Relaxed structures: P2/c GdTaO4(11-1) on I4/mcm SrS2(100)

2 cells of GdTaO4(11-1) on 2 of SrS2(100), with [011] along [001]; the film is strained by +4.1% and −4.3% in the plane and −0.3% along its normal. The learned potential PET-MAD placed the film on the substrate, for up to three pairs of terminations. DFT then relaxed up to 6 Å on each side of the interface, with the rest of the substrate held and the rest of the film rigid, and the same atoms of each slab alone.

The interface (24 Gd, 96 O, 48 S, 24 Sr and 24 Ta atoms), relaxed in r2SCAN+rVV10:
216
Lattice="0 7.6353 0 -12.2057 0 0 0 0 50.4" pbc="T T F"
S -11.313 0 7.127
S -5.211 0 7.127
S -6.989 3.818 7.128
S -0.886 3.818 7.128
Sr -9.152 1.91 8.024
Sr -3.05 1.91 8.024
Sr -9.149 5.727 8.022
Sr -3.046 5.727 8.022
S -6.763 0 8.558
S -0.66 0 8.558
S -11.539 3.82 8.562
S -5.436 3.82 8.562
S -9.854 0.002 10.244
S -3.752 0.002 10.244
S -8.451 3.818 10.245
S -2.348 3.818 10.245
Sr -12.202 1.909 10.941
Sr -6.099 1.909 10.941
Sr -6.103 5.726 10.942
Sr 0 5.726 10.942
S -8.374 0.003 11.748
S -2.271 0.003 11.748
S -9.931 3.819 11.747
S -3.828 3.819 11.747
S -11.462 0 13.278
S -5.359 0 13.278
S -6.846 3.818 13.278
S -0.743 3.818 13.278
Sr -9.154 1.909 14.021
Sr -3.051 1.909 14.021
Sr -9.154 5.727 14.021
Sr -3.051 5.727 14.021
S -6.846 0 14.765
S -0.743 0 14.765
S -11.462 3.818 14.765
S -5.359 3.818 14.765
S -9.898 0 16.329
S -3.795 0 16.329
S -8.411 3.818 16.329
S -2.308 3.818 16.329
Sr -6.103 1.909 17.073
Sr 0 1.909 17.073
Sr -6.103 5.727 17.073
Sr 0 5.727 17.073
S -8.411 0 17.816
S -2.308 0 17.816
S -9.898 3.818 17.816
S -3.795 3.818 17.816
S -6.857 3.816 19.385
S -0.672 3.817 19.413
S -11.454 7.634 19.361
S -5.405 7.634 19.374
Sr -3.051 1.907 20.05
Sr -3.052 5.727 20.051
Sr -9.156 1.907 20.167
Sr -9.159 5.724 20.167
S -5.322 3.81 20.839
S -0.764 7.628 20.833
S -11.409 3.813 20.937
S -6.881 7.63 20.883
S -3.819 7.633 22.245
S -2.303 3.825 22.256
S -10.1 0.006 22.471
S -8.156 3.799 22.544
Sr -6.034 1.811 23.192
Sr -0.169 1.942 23.193
Sr -0.121 5.688 23.23
Sr -6.043 5.788 23.169
S -8.497 7.621 23.817
S -3.572 3.799 23.924
S -2.543 7.582 23.897
S -9.662 3.794 24.003
O -12.107 3.803 24.748
O -5.465 7.585 24.815
O -6.927 2.355 25.544
O -6.94 5.321 25.595
O -0.885 1.565 25.71
O -0.847 6.211 25.671
O -10.595 7.567 25.922
Gd -9.118 1.76 26.188
O -4.496 3.767 26.247
Gd -9.15 5.789 26.224
Gd -3.083 1.976 26.309
Gd -3.048 5.619 26.258
Ta -0.151 0.042 26.546
Ta -0.014 3.655 26.544
Ta -6.339 3.809 26.527
Ta -6.033 7.513 26.536
O -7.901 7.619 26.727
O -1.867 3.829 26.804
O -11.164 2.204 27.208
O -11.115 5.043 27.181
O -5.051 1.289 27.269
O -5.073 6.089 27.284
O -8.324 3.776 27.376
O -2.243 7.623 27.429
O -6.092 3.664 28.48
O -12.13 7.47 28.454
O -9.043 1.467 28.666
O -2.992 2.393 28.706
O -2.966 5.307 28.701
O -9.097 6.216 28.654
O -0.397 3.679 29.058
O -6.508 7.513 29.107
Ta -8.062 3.592 29.368
Ta -1.98 7.411 29.379
Gd -5.1 1.784 29.515
Gd -11.227 1.854 29.529
Gd -11.19 5.575 29.478
Gd -5.149 5.673 29.549
Ta -2.211 3.818 29.607
Ta -8.322 7.617 29.605
O -9.87 3.745 29.8
O -3.768 7.573 29.845
O -1.163 1.18 30.326
O -7.302 5.015 30.335
O -1.19 5.94 30.335
O -7.312 2.141 30.357
O -4.239 3.795 30.583
O -10.341 7.613 30.583
O -1.988 3.569 31.562
O -8.09 7.386 31.562
O -5.043 1.444 31.821
O -11.204 2.401 31.822
O -11.145 5.262 31.821
O -5.101 6.218 31.822
O -8.579 3.583 32.38
O -2.476 7.401 32.38
Ta -4.044 3.499 32.518
Ta -10.147 7.317 32.518
Gd -1.08 1.693 32.635
Gd -7.183 5.511 32.635
Gd -7.244 1.773 32.679
Gd -1.141 5.59 32.679
Ta -10.385 3.782 32.795
Ta -4.282 7.6 32.795
O -5.849 3.698 32.937
O -11.952 7.516 32.937
O -9.33 1.063 33.492
O -3.278 2.023 33.494
O -3.228 4.881 33.492
O -9.381 5.841 33.494
O -0.234 3.714 33.75
O -6.337 7.532 33.75
O -10.189 3.488 34.73
O -4.086 7.306 34.73
O -1.039 1.364 34.989
O -7.2 2.32 34.99
O -7.141 5.182 34.989
O -1.097 6.138 34.99
O -4.575 3.503 35.548
O -10.678 7.321 35.548
Ta -0.04 3.419 35.686
Ta -6.143 7.236 35.686
Gd -9.282 1.613 35.803
Gd -3.239 1.692 35.846
Gd -3.179 5.431 35.803
Gd -9.342 5.51 35.846
Ta -6.381 3.702 35.962
Ta -0.278 7.519 35.962
O -1.845 3.618 36.104
O -7.948 7.435 36.104
O -5.326 0.983 36.659
O -11.48 1.943 36.662
O -11.429 4.8 36.659
O -5.377 5.76 36.662
O -8.436 3.634 36.918
O -2.333 7.452 36.918
O -6.185 3.408 37.897
O -0.082 7.226 37.897
O -9.24 1.284 38.156
O -3.196 2.24 38.157
O -3.137 5.101 38.156
O -9.298 6.058 38.157
O -0.576 3.429 38.684
O -6.679 7.247 38.684
Ta -8.259 3.336 38.849
Ta -2.156 7.153 38.849
Gd -5.286 1.548 38.907
Gd -11.389 5.366 38.907
Gd -11.43 1.621 39.024
Gd -5.327 5.438 39.024
Ta -2.375 3.62 39.144
Ta -8.478 7.438 39.144
O -10.041 3.532 39.317
O -3.938 7.35 39.317
O -1.349 0.89 39.846
O -7.53 1.882 39.844
O -7.452 4.707 39.846
O -1.427 5.7 39.844
O -4.368 3.601 40.092
O -10.471 7.419 40.092
O -5.343 1.206 41.085
O -2.07 3.347 41.07
O -11.446 5.024 41.085
O -8.173 7.165 41.07
O -11.443 2.122 41.264
O -5.34 5.94 41.264
Gd -1.338 1.348 42.033
Gd -7.441 5.166 42.033
O -8.767 3.308 42.114
Ta -4.217 3.353 42.062
Ta -10.696 3.645 42.102
O -2.664 7.126 42.114
Ta -10.32 7.171 42.062
Ta -4.593 7.463 42.102
Gd -7.429 1.52 42.17
Gd -1.327 5.337 42.17
O -6.045 3.43 42.581
O -12.147 7.248 42.581
O -3.485 1.777 42.789
O -9.588 5.595 42.789
O -9.453 0.836 42.986
O -3.35 4.653 42.986
O -12.05 3.77 43.345
O -5.947 7.588 43.345

The strained slab of P2/c GdTaO4(11-1) alone (24 Gd, 96 O and 24 Ta atoms), relaxed in r2SCAN+rVV10:
144
Lattice="0 7.6353 0 -12.2057 0 0 0 0 32" pbc="T T F"
O -10.558 3.55 6.886
O -4.455 7.367 6.886
O -7.054 2.552 7.217
O -0.952 6.369 7.217
O -0.818 1.602 7.396
O -6.921 5.42 7.396
O -4.403 3.785 7.621
O -10.505 7.603 7.621
O -7.768 0.064 8.044
Gd -9.109 1.874 8.017
O -1.665 3.881 8.045
Gd -3.006 5.692 8.017
Gd -3.023 2 8.108
Ta -11.948 3.584 8.104
Gd -9.126 5.818 8.108
Ta -5.845 7.401 8.103
Ta -0.12 0.04 8.16
Ta -6.222 3.858 8.16
O -5.128 1.285 8.967
O -11.231 5.103 8.967
O -2.237 0.032 9.145
O -11.193 2.196 9.099
O -8.34 3.85 9.145
O -5.091 6.013 9.099
O -6.053 3.635 10.143
O -12.156 7.454 10.144
O -2.98 2.499 10.342
O -9.083 6.318 10.342
O -8.988 1.494 10.361
O -2.885 5.311 10.361
O -0.401 3.678 10.87
O -6.504 7.495 10.87
Ta -8.046 3.58 11.077
Ta -1.943 7.398 11.077
Gd -5.095 1.774 11.212
Gd -11.198 5.592 11.212
Gd -11.248 1.836 11.301
Gd -5.145 5.653 11.301
Ta -8.281 0.036 11.371
Ta -2.178 3.853 11.371
O -9.846 3.759 11.529
O -3.743 7.576 11.529
O -1.178 1.178 12.057
O -7.304 2.104 12.087
O -7.281 4.995 12.057
O -1.201 5.923 12.087
O -4.225 3.796 12.333
O -10.328 7.613 12.333
O -1.974 3.57 13.313
O -8.077 7.387 13.313
O -5.029 1.445 13.571
O -11.19 2.401 13.572
O -11.132 5.263 13.571
O -5.087 6.219 13.572
O -8.566 3.584 14.13
O -2.463 7.402 14.13
Ta -4.03 3.5 14.268
Ta -10.133 7.317 14.268
Gd -1.067 1.694 14.385
Gd -7.23 1.774 14.429
Gd -7.17 5.512 14.385
Gd -1.127 5.591 14.429
Ta -10.371 3.783 14.545
Ta -4.269 7.6 14.545
O -5.836 3.699 14.687
O -11.938 7.517 14.687
O -9.317 1.064 15.242
O -3.265 2.024 15.244
O -3.214 4.881 15.242
O -9.368 5.842 15.244
O -0.221 3.715 15.501
O -6.324 7.533 15.501
O -10.176 3.489 16.48
O -4.073 7.307 16.48
O -1.025 1.365 16.739
O -7.186 2.321 16.74
O -7.128 5.182 16.739
O -1.083 6.139 16.74
O -4.562 3.504 17.298
O -10.665 7.321 17.298
Ta -0.026 3.419 17.436
Ta -6.129 7.237 17.436
Gd -9.269 1.614 17.553
Gd -3.226 1.693 17.596
Gd -3.166 5.431 17.553
Gd -9.329 5.511 17.596
Ta -6.367 3.702 17.713
Ta -0.265 7.52 17.713
O -1.832 3.619 17.855
O -7.934 7.436 17.855
O -5.313 0.983 18.41
O -11.466 1.943 18.412
O -11.416 4.801 18.41
O -5.364 5.761 18.412
O -8.423 3.635 18.668
O -2.32 7.452 18.668
O -6.172 3.409 19.648
O -0.069 7.226 19.648
O -9.227 1.284 19.907
O -3.182 2.241 19.908
O -3.124 5.102 19.907
O -9.285 6.058 19.908
O -0.562 3.43 20.434
O -6.665 7.247 20.434
Ta -8.245 3.336 20.599
Ta -2.143 7.154 20.599
Gd -5.273 1.549 20.657
Gd -11.376 5.367 20.657
Gd -11.417 1.621 20.774
Gd -5.314 5.439 20.774
Ta -2.361 3.62 20.894
Ta -8.464 7.438 20.894
O -10.028 3.533 21.067
O -3.925 7.351 21.067
O -1.335 0.891 21.596
O -7.517 1.883 21.594
O -7.438 4.708 21.596
O -1.414 5.701 21.594
O -4.355 3.602 21.842
O -10.458 7.419 21.842
O -5.33 1.207 22.835
O -2.056 3.348 22.82
O -11.433 5.024 22.835
O -8.159 7.166 22.82
O -11.43 2.123 23.014
O -5.327 5.941 23.014
Gd -1.325 1.349 23.783
Ta -4.204 3.354 23.812
Gd -7.428 5.167 23.783
Ta -10.307 7.171 23.812
Gd -7.416 1.52 23.921
O -8.753 3.309 23.864
Ta -10.683 3.646 23.853
Gd -1.313 5.338 23.921
O -2.65 7.127 23.864
Ta -4.58 7.464 23.853
O -6.031 3.43 24.331
O -12.134 7.248 24.331
O -3.472 1.778 24.539
O -9.575 5.595 24.539
O -9.439 0.837 24.736
O -3.336 4.654 24.736
O -12.037 3.771 25.095
O -5.934 7.588 25.095
